Relaxed structures: Im-3m Nb(110) on P4/mcc TaTe4(100)

12 cells of Nb(110) on 2 of TaTe4(100), with [001] along [010]; the film is strained by −0.6% and −1.8% in the plane and +2.1% along its normal. The learned potential PET-MAD placed the film on the substrate, for up to three pairs of terminations. DFT then relaxed up to 6 Å on each side of the interface, with the rest of the substrate held and the rest of the film rigid, and the same atoms of each slab alone.

The interface (Nb60Ta8Te32), relaxed in r2SCAN+rVV10:
100
Lattice="6.5517 0 0 0 13.7314 0 0 0 35.84" pbc="T T F"
Te 5.924 0.004 6.833
Te 0.626 3.436 6.835
Te 5.924 6.869 6.833
Te 0.626 10.301 6.835
Te 2.085 0.003 7.945
Te 4.463 3.437 7.941
Te 2.085 6.869 7.945
Te 4.463 10.303 7.941
Ta 6.55 1.724 9.039
Ta 6.549 5.157 9.037
Ta 6.55 8.59 9.039
Ta 6.549 12.023 9.037
Te 4.398 0.005 9.914
Te 2.152 3.44 9.91
Te 4.398 6.871 9.914
Te 2.152 10.306 9.91
Te 1.024 0.003 11.138
Te 5.524 3.436 11.141
Te 1.024 6.868 11.138
Te 5.524 10.301 11.141
Te 0.948 3.454 13.296
Te 0.948 10.257 13.296
Te 5.614 6.856 13.379
Te 5.688 13.721 13.388
Te 4.341 3.38 14.438
Te 4.342 10.329 14.438
Te 1.887 6.854 14.636
Te 2.064 13.72 14.552
Ta 6.534 1.889 15.434
Ta 6.399 4.944 15.447
Ta 6.4 8.764 15.447
Ta 6.535 11.819 15.435
Te 4.437 13.719 16.428
Te 4.196 6.854 16.495
Te 2.073 3.523 16.692
Te 2.074 10.184 16.692
Te 5.486 3.355 17.603
Te 5.489 10.351 17.603
Te 0.416 6.853 17.694
Te 0.953 13.717 17.689
Nb 3.094 4.47 19.503
Nb 3.093 9.228 19.503
Nb 1.286 2.325 19.562
Nb 1.285 11.374 19.563
Nb 4.808 6.849 19.69
Nb 2.95 13.715 19.666
Nb 4.519 2.239 19.896
Nb 6.423 4.658 19.855
Nb 6.423 9.041 19.854
Nb 4.517 11.459 19.897
Nb 1.75 6.849 19.987
Nb 6.013 13.715 19.979
Nb 2.944 2.277 22.066
Nb 6.272 2.278 22.108
Nb 4.707 4.55 22.074
Nb 1.445 4.565 22.067
Nb 3.176 6.849 22.141
Nb 6.398 6.849 22.14
Nb 1.444 9.134 22.066
Nb 4.707 9.149 22.074
Nb 2.943 11.421 22.067
Nb 6.271 11.421 22.109
Nb 1.308 13.715 22.062
Nb 4.531 13.715 22.18
Nb 1.391 2.273 24.468
Nb 4.667 2.273 24.468
Nb 3.029 4.561 24.468
Nb 6.305 4.561 24.468
Nb 1.391 6.85 24.468
Nb 4.667 6.85 24.468
Nb 3.029 9.138 24.468
Nb 6.305 9.138 24.468
Nb 1.391 11.427 24.468
Nb 4.667 11.427 24.468
Nb 3.029 13.716 24.468
Nb 6.305 13.716 24.468
Nb 3.026 2.275 26.852
Nb 6.302 2.275 26.852
Nb 1.388 4.564 26.852
Nb 4.664 4.564 26.852
Nb 3.026 6.852 26.852
Nb 6.302 6.852 26.852
Nb 1.388 9.141 26.852
Nb 4.664 9.141 26.852
Nb 3.026 11.429 26.852
Nb 6.302 11.429 26.852
Nb 1.388 13.718 26.852
Nb 4.664 13.718 26.852
Nb 1.382 2.275 29.113
Nb 4.658 2.275 29.113
Nb 3.02 4.564 29.113
Nb 6.295 4.564 29.113
Nb 1.382 6.852 29.113
Nb 4.658 6.852 29.113
Nb 3.02 9.141 29.113
Nb 6.295 9.141 29.113
Nb 1.382 11.429 29.113
Nb 4.658 11.429 29.113
Nb 3.02 13.718 29.113
Nb 6.295 13.718 29.113

The strained slab of Im-3m Nb(110) alone (Nb60), relaxed in r2SCAN+rVV10:
60
Lattice="6.5517 0 0 0 13.7314 0 0 0 22.4" pbc="T T F"
Nb 1.384 2.265 6.537
Nb 4.66 2.264 6.537
Nb 3.023 4.553 6.538
Nb 6.299 4.552 6.537
Nb 1.385 6.842 6.537
Nb 4.661 6.841 6.537
Nb 3.023 9.13 6.538
Nb 6.298 9.128 6.538
Nb 1.384 11.42 6.537
Nb 4.659 11.418 6.537
Nb 3.021 13.706 6.537
Nb 6.297 13.706 6.537
Nb 3.028 2.264 8.81
Nb 6.303 2.264 8.81
Nb 1.39 4.553 8.811
Nb 4.666 4.552 8.81
Nb 3.028 6.842 8.81
Nb 6.304 6.841 8.811
Nb 1.39 9.13 8.811
Nb 4.666 9.129 8.811
Nb 3.028 11.419 8.811
Nb 6.303 11.418 8.811
Nb 1.389 13.707 8.81
Nb 4.665 13.707 8.81
Nb 1.396 2.264 11.198
Nb 4.672 2.264 11.198
Nb 3.034 4.553 11.198
Nb 6.31 4.553 11.198
Nb 1.396 6.841 11.198
Nb 4.672 6.841 11.198
Nb 3.034 9.13 11.198
Nb 6.31 9.13 11.198
Nb 1.396 11.418 11.198
Nb 4.672 11.418 11.198
Nb 3.034 13.707 11.198
Nb 6.31 13.707 11.198
Nb 3.031 2.266 13.582
Nb 6.307 2.266 13.582
Nb 1.393 4.555 13.582
Nb 4.669 4.555 13.582
Nb 3.031 6.843 13.582
Nb 6.307 6.843 13.582
Nb 1.393 9.132 13.582
Nb 4.669 9.132 13.582
Nb 3.031 11.42 13.582
Nb 6.307 11.42 13.582
Nb 1.393 13.709 13.582
Nb 4.669 13.709 13.582
Nb 1.386 2.266 15.843
Nb 4.662 2.266 15.843
Nb 3.024 4.555 15.843
Nb 6.3 4.555 15.843
Nb 1.386 6.843 15.843
Nb 4.662 6.843 15.843
Nb 3.024 9.132 15.843
Nb 6.3 9.132 15.843
Nb 1.386 11.42 15.843
Nb 4.662 11.42 15.843
Nb 3.024 13.709 15.843
Nb 6.3 13.709 15.843
